Relaxed structures from a DFT study of SiCl2F adsorbed on Mo/Si-terminated tetragonal MoSi2(110)

They can include metastable forms and reference structures, such as a clean host or a free molecule. Learned potentials proposed many of the starting structures, and made any amorphous part.

A slab (Cl2FMo28Si57), relaxed in rev-vdW-DF2 with the first 42 atoms held:
88
Lattice="12.0174 0 0 -6.0044 10.4182 0 0 0 22.5" pbc="T T F"
Si 10.746 0.245 6
Mo 8.155 0.744 6
Si 5.564 1.243 6
Si 3.021 1.733 6
Mo 0.43 2.232 6
Si 9.857 2.732 6
Si 7.314 3.222 6
Mo 4.723 3.721 6
Si 2.132 4.22 6
Si -0.411 4.71 6
Mo -3.002 5.209 6
Si 6.424 5.708 6
Si 3.881 6.198 6
Mo 1.29 6.697 6
Si -1.301 7.197 6
Si -3.844 7.686 6
Mo 5.583 8.186 6
Si 2.992 8.685 6
Si 0.449 9.175 6
Mo -2.142 9.674 6
Si -4.733 10.173 6
Mo 0 0 8.274
Si 9.426 0.499 8.274
Si 6.884 0.989 8.274
Mo 4.293 1.488 8.274
Si 1.702 1.988 8.274
Si -0.841 2.477 8.274
Mo 8.585 2.977 8.274
Si 5.994 3.476 8.274
Si 3.451 3.966 8.274
Mo 0.86 4.465 8.274
Si -1.731 4.964 8.274
Si 7.744 5.454 8.274
Mo 5.153 5.953 8.274
Si 2.562 6.452 8.274
Si 0.019 6.942 8.274
Mo -2.572 7.441 8.274
Si 6.854 7.941 8.274
Si 4.312 8.431 8.274
Mo 1.721 8.93 8.274
Si -0.871 9.429 8.274
Si -3.413 9.919 8.274
Si 10.768 0.24 10.538
Mo 8.166 0.742 10.496
Si 5.522 1.244 10.513
Mo 0.43 2.231 10.522
Mo 4.716 3.709 10.536
Mo 9.012 5.187 10.528
Mo 1.295 6.722 10.549
Mo 5.582 8.185 10.519
Mo -2.151 9.678 10.514
Si 3.002 1.735 10.587
Si 9.864 2.732 10.581
Si 7.316 3.232 10.573
Si 2.132 4.227 10.585
Si -0.407 4.71 10.574
Si 6.423 5.711 10.574
Si 3.877 6.199 10.585
Si -1.3 7.188 10.569
Si -3.845 7.676 10.563
Si 3.002 8.688 10.57
Si 0.446 9.179 10.564
Si -4.724 10.166 10.57
Si 6.833 1.059 12.58
Si 9.501 0.462 12.723
Mo 0.864 4.472 12.732
Mo 5.15 5.962 12.727
Mo -2.576 7.423 12.711
Mo -5.993 10.403 12.711
Mo 4.334 1.448 12.77
Si -0.793 2.472 12.841
Mo 8.582 2.917 12.78
Si 5.96 3.527 12.832
Si -1.752 4.962 12.827
Si 7.768 5.439 12.839
Si 6.844 7.94 12.829
Mo 1.685 9.073 12.809
Si -0.91 9.359 12.785
Si -3.375 9.889 12.844
Si 1.671 1.985 12.85
Si 3.486 3.952 12.875
Si 2.526 6.491 12.894
Si 0.051 6.935 12.872
Si 4.338 8.431 12.861
Si 1.325 10.309 14.963
Cl 8.385 1.957 15.245
Cl 5.256 0.904 15.266
F 1.502 9.855 16.498

A slab (Cl2FMo28Si57), relaxed in rev-vdW-DF2 with the first 42 atoms held:
88
Lattice="12.0174 0 0 -6.0044 10.4182 0 0 0 22.5" pbc="T T F"
Si 10.746 0.245 6
Mo 8.155 0.744 6
Si 5.564 1.243 6
Si 3.021 1.733 6
Mo 0.43 2.232 6
Si 9.857 2.732 6
Si 7.314 3.222 6
Mo 4.723 3.721 6
Si 2.132 4.22 6
Si -0.411 4.71 6
Mo -3.002 5.209 6
Si 6.424 5.708 6
Si 3.881 6.198 6
Mo 1.29 6.697 6
Si -1.301 7.197 6
Si -3.844 7.686 6
Mo 5.583 8.186 6
Si 2.992 8.685 6
Si 0.449 9.175 6
Mo -2.142 9.674 6
Si -4.733 10.173 6
Mo 0 0 8.274
Si 9.426 0.499 8.274
Si 6.884 0.989 8.274
Mo 4.293 1.488 8.274
Si 1.702 1.988 8.274
Si -0.841 2.477 8.274
Mo 8.585 2.977 8.274
Si 5.994 3.476 8.274
Si 3.451 3.966 8.274
Mo 0.86 4.465 8.274
Si -1.731 4.964 8.274
Si 7.744 5.454 8.274
Mo 5.153 5.953 8.274
Si 2.562 6.452 8.274
Si 0.019 6.942 8.274
Mo -2.572 7.441 8.274
Si 6.854 7.941 8.274
Si 4.312 8.431 8.274
Mo 1.721 8.93 8.274
Si -0.871 9.429 8.274
Si -3.413 9.919 8.274
Mo 8.157 0.746 10.52
Mo 0.431 2.232 10.523
Si 7.339 3.219 10.527
Mo 4.722 3.719 10.507
Si 2.108 4.227 10.529
Mo -2.997 5.212 10.514
Mo 1.285 6.703 10.513
Mo 5.58 8.163 10.546
Mo -2.14 9.694 10.533
Si 10.748 0.236 10.578
Si 5.565 1.244 10.584
Si 3.019 1.732 10.585
Si 9.869 2.729 10.569
Si -0.42 4.715 10.568
Si 6.436 5.703 10.567
Si 3.867 6.196 10.566
Si -1.303 7.207 10.568
Si -3.844 7.691 10.58
Si 2.993 8.684 10.583
Si 0.448 9.18 10.572
Si -4.735 10.168 10.576
Mo 8.598 2.992 12.709
Si 6.077 3.473 12.688
Si 3.377 3.999 12.693
Mo 0.855 4.48 12.71
Mo -2.567 7.457 12.725
Mo 1.717 8.936 12.729
Mo 6.011 10.401 12.732
Si 9.403 0.507 12.84
Si 6.928 0.988 12.833
Mo 4.305 1.557 12.787
Si 1.656 1.986 12.838
Si -0.802 2.47 12.845
Si -1.762 4.979 12.831
Si 7.789 5.464 12.843
Mo 5.133 5.852 12.772
Si 2.521 6.469 12.845
Si 0.033 6.947 12.825
Si -0.895 9.448 12.839
Si -3.382 9.926 12.837
Si 6.808 7.918 12.882
Si 4.345 8.394 12.88
Si 5.012 4.911 15.076
Cl 4.486 2.554 15.211
F 3.839 5.31 16.114
Cl 6.713 4.791 16.296

A slab (Cl2FMo28Si57), relaxed in rev-vdW-DF2 with the first 42 atoms held:
88
Lattice="12.0174 0 0 -6.0044 10.4182 0 0 0 22.5" pbc="T T F"
Si 10.746 0.245 6
Mo 8.155 0.744 6
Si 5.564 1.243 6
Si 3.021 1.733 6
Mo 0.43 2.232 6
Si 9.857 2.732 6
Si 7.314 3.222 6
Mo 4.723 3.721 6
Si 2.132 4.22 6
Si -0.411 4.71 6
Mo -3.002 5.209 6
Si 6.424 5.708 6
Si 3.881 6.198 6
Mo 1.29 6.697 6
Si -1.301 7.197 6
Si -3.844 7.686 6
Mo 5.583 8.186 6
Si 2.992 8.685 6
Si 0.449 9.175 6
Mo -2.142 9.674 6
Si -4.733 10.173 6
Mo 0 0 8.274
Si 9.426 0.499 8.274
Si 6.884 0.989 8.274
Mo 4.293 1.488 8.274
Si 1.702 1.988 8.274
Si -0.841 2.477 8.274
Mo 8.585 2.977 8.274
Si 5.994 3.476 8.274
Si 3.451 3.966 8.274
Mo 0.86 4.465 8.274
Si -1.731 4.964 8.274
Si 7.744 5.454 8.274
Mo 5.153 5.953 8.274
Si 2.562 6.452 8.274
Si 0.019 6.942 8.274
Mo -2.572 7.441 8.274
Si 6.854 7.941 8.274
Si 4.312 8.431 8.274
Mo 1.721 8.93 8.274
Si -0.871 9.429 8.274
Si -3.413 9.919 8.274
Mo 8.157 0.733 10.531
Mo 0.435 2.25 10.532
Mo 4.734 3.724 10.524
Mo 9.01 5.211 10.534
Si 3.899 6.194 10.526
Mo 1.266 6.7 10.488
Mo 5.588 8.177 10.526
Mo -2.137 9.67 10.516
Si 10.752 0.257 10.568
Si 5.574 1.238 10.57
Si 3.025 1.722 10.569
Si 9.857 2.736 10.575
Si 7.312 3.22 10.583
Si 2.128 4.215 10.562
Si -0.419 4.711 10.579
Si 6.434 5.706 10.577
Si -1.31 7.196 10.564
Si -3.849 7.688 10.58
Si 2.99 8.693 10.562
Si 0.444 9.177 10.578
Si -4.728 10.171 10.566
Si 2.54 6.458 12.59
Mo 0.015 0.016 12.716
Mo 4.308 1.464 12.717
Mo 8.589 2.985 12.728
Mo -2.58 7.435 12.724
Si 9.417 0.534 12.832
Si 1.695 1.971 12.826
Si -0.809 2.483 12.841
Si 3.488 3.885 12.779
Mo 0.922 4.494 12.78
Mo 5.024 5.975 12.8
Si 0.006 6.946 12.807
Si 4.372 8.492 12.786
Mo 1.767 8.884 12.776
Si -0.885 9.4 12.841
Si -3.384 9.906 12.828
Si 6.924 0.994 12.851
Si 5.964 3.481 12.882
Si -1.745 4.974 12.854
Si 7.743 5.455 12.867
Si 6.813 7.945 12.879
Si 3.794 6.22 14.992
Cl 1.899 4.88 15.265
Cl 2.537 8.161 15.273
F 4.28 6.119 16.523

A slab (Cl2FMo28Si57), relaxed in rev-vdW-DF2 with the first 42 atoms held:
88
Lattice="12.0174 0 0 -6.0044 10.4182 0 0 0 22.5" pbc="T T F"
Si 10.746 0.245 6
Mo 8.155 0.744 6
Si 5.564 1.243 6
Si 3.021 1.733 6
Mo 0.43 2.232 6
Si 9.857 2.732 6
Si 7.314 3.222 6
Mo 4.723 3.721 6
Si 2.132 4.22 6
Si -0.411 4.71 6
Mo -3.002 5.209 6
Si 6.424 5.708 6
Si 3.881 6.198 6
Mo 1.29 6.697 6
Si -1.301 7.197 6
Si -3.844 7.686 6
Mo 5.583 8.186 6
Si 2.992 8.685 6
Si 0.449 9.175 6
Mo -2.142 9.674 6
Si -4.733 10.173 6
Mo 0 0 8.274
Si 9.426 0.499 8.274
Si 6.884 0.989 8.274
Mo 4.293 1.488 8.274
Si 1.702 1.988 8.274
Si -0.841 2.477 8.274
Mo 8.585 2.977 8.274
Si 5.994 3.476 8.274
Si 3.451 3.966 8.274
Mo 0.86 4.465 8.274
Si -1.731 4.964 8.274
Si 7.744 5.454 8.274
Mo 5.153 5.953 8.274
Si 2.562 6.452 8.274
Si 0.019 6.942 8.274
Mo -2.572 7.441 8.274
Si 6.854 7.941 8.274
Si 4.312 8.431 8.274
Mo 1.721 8.93 8.274
Si -0.871 9.429 8.274
Si -3.413 9.919 8.274
Mo 8.159 0.76 10.538
Mo 0.441 2.234 10.513
Mo 4.722 3.72 10.528
Si -0.416 4.709 10.548
Mo 9 5.207 10.508
Mo 1.286 6.684 10.538
Mo 5.583 8.183 10.514
Mo -2.138 9.679 10.511
Si 10.748 0.237 10.563
Si 5.568 1.245 10.577
Si 3.024 1.735 10.576
Si 9.847 2.738 10.566
Si 7.309 3.226 10.587
Si 2.142 4.216 10.564
Si 6.42 5.708 10.574
Si 3.877 6.196 10.582
Si -1.3 7.204 10.564
Si -3.846 7.691 10.563
Si 2.991 8.678 10.569
Si 0.452 9.18 10.569
Si -4.726 10.169 10.56
Mo 4.301 1.493 12.729
Si -0.813 2.409 12.742
Si -1.74 5.037 12.733
Mo 5.147 5.947 12.729
Mo -2.575 7.453 12.713
Mo 1.723 8.927 12.721
Mo -5.993 10.41 12.71
Si 9.411 0.468 12.825
Si 1.686 1.976 12.841
Mo 8.655 2.998 12.797
Si 5.975 3.483 12.842
Mo 0.776 4.436 12.769
Si 7.769 5.471 12.834
Si 0.041 6.964 12.846
Si 6.83 7.917 12.823
Si 4.335 8.417 12.821
Si -0.889 9.446 12.82
Si -3.387 9.935 12.814
Si 6.933 0.994 12.856
Si 3.453 3.961 12.861
Si 2.506 6.43 12.874
Si -0.028 4.079 15.117
Cl 9.723 3.197 15.232
F -0.379 5.32 16.092
Cl 0.812 2.685 16.428

A slab (Cl2FMo28Si57), relaxed in rev-vdW-DF2 with the first 42 atoms held:
88
Lattice="12.0174 0 0 -6.0044 10.4182 0 0 0 22.5" pbc="T T F"
Si 10.746 0.245 6
Mo 8.155 0.744 6
Si 5.564 1.243 6
Si 3.021 1.733 6
Mo 0.43 2.232 6
Si 9.857 2.732 6
Si 7.314 3.222 6
Mo 4.723 3.721 6
Si 2.132 4.22 6
Si -0.411 4.71 6
Mo -3.002 5.209 6
Si 6.424 5.708 6
Si 3.881 6.198 6
Mo 1.29 6.697 6
Si -1.301 7.197 6
Si -3.844 7.686 6
Mo 5.583 8.186 6
Si 2.992 8.685 6
Si 0.449 9.175 6
Mo -2.142 9.674 6
Si -4.733 10.173 6
Mo 0 0 8.274
Si 9.426 0.499 8.274
Si 6.884 0.989 8.274
Mo 4.293 1.488 8.274
Si 1.702 1.988 8.274
Si -0.841 2.477 8.274
Mo 8.585 2.977 8.274
Si 5.994 3.476 8.274
Si 3.451 3.966 8.274
Mo 0.86 4.465 8.274
Si -1.731 4.964 8.274
Si 7.744 5.454 8.274
Mo 5.153 5.953 8.274
Si 2.562 6.452 8.274
Si 0.019 6.942 8.274
Mo -2.572 7.441 8.274
Si 6.854 7.941 8.274
Si 4.312 8.431 8.274
Mo 1.721 8.93 8.274
Si -0.871 9.429 8.274
Si -3.413 9.919 8.274
Mo 8.155 0.742 10.517
Mo 0.432 2.238 10.529
Mo 4.728 3.719 10.515
Mo 9.009 5.211 10.516
Mo 1.29 6.693 10.521
Mo 5.583 8.186 10.521
Mo -2.143 9.673 10.519
Si 10.746 0.246 10.569
Si 5.564 1.243 10.569
Si 3.02 1.734 10.577
Si 9.857 2.731 10.576
Si 7.316 3.22 10.571
Si 2.145 4.217 10.555
Si -0.425 4.711 10.556
Si 6.424 5.709 10.574
Si 3.882 6.197 10.571
Si -1.302 7.196 10.571
Si -3.845 7.688 10.575
Si 2.992 8.683 10.569
Si 0.448 9.174 10.568
Si -4.733 10.175 10.571
Mo 0 0.005 12.724
Mo 4.296 1.49 12.728
Mo 8.586 2.974 12.729
Mo 0.861 4.479 12.734
Mo 5.148 5.95 12.728
Mo -2.571 7.439 12.729
Mo 1.718 8.92 12.721
Si 9.402 0.501 12.819
Si 6.908 0.99 12.819
Si -0.808 2.481 12.847
Si 5.965 3.481 12.825
Si 3.463 3.966 12.822
Si -1.743 4.965 12.822
Si 7.774 5.446 12.829
Si 2.536 6.46 12.833
Si 0.044 6.944 12.833
Si 6.826 7.94 12.83
Si 4.336 8.429 12.825
Si -0.894 9.43 12.82
Si -3.387 9.921 12.824
Si 1.669 2.001 12.854
Si 0.908 4.872 15.224
Cl 2.745 5.598 16.031
Cl -0.468 6.327 15.978
F 0.602 3.617 16.202
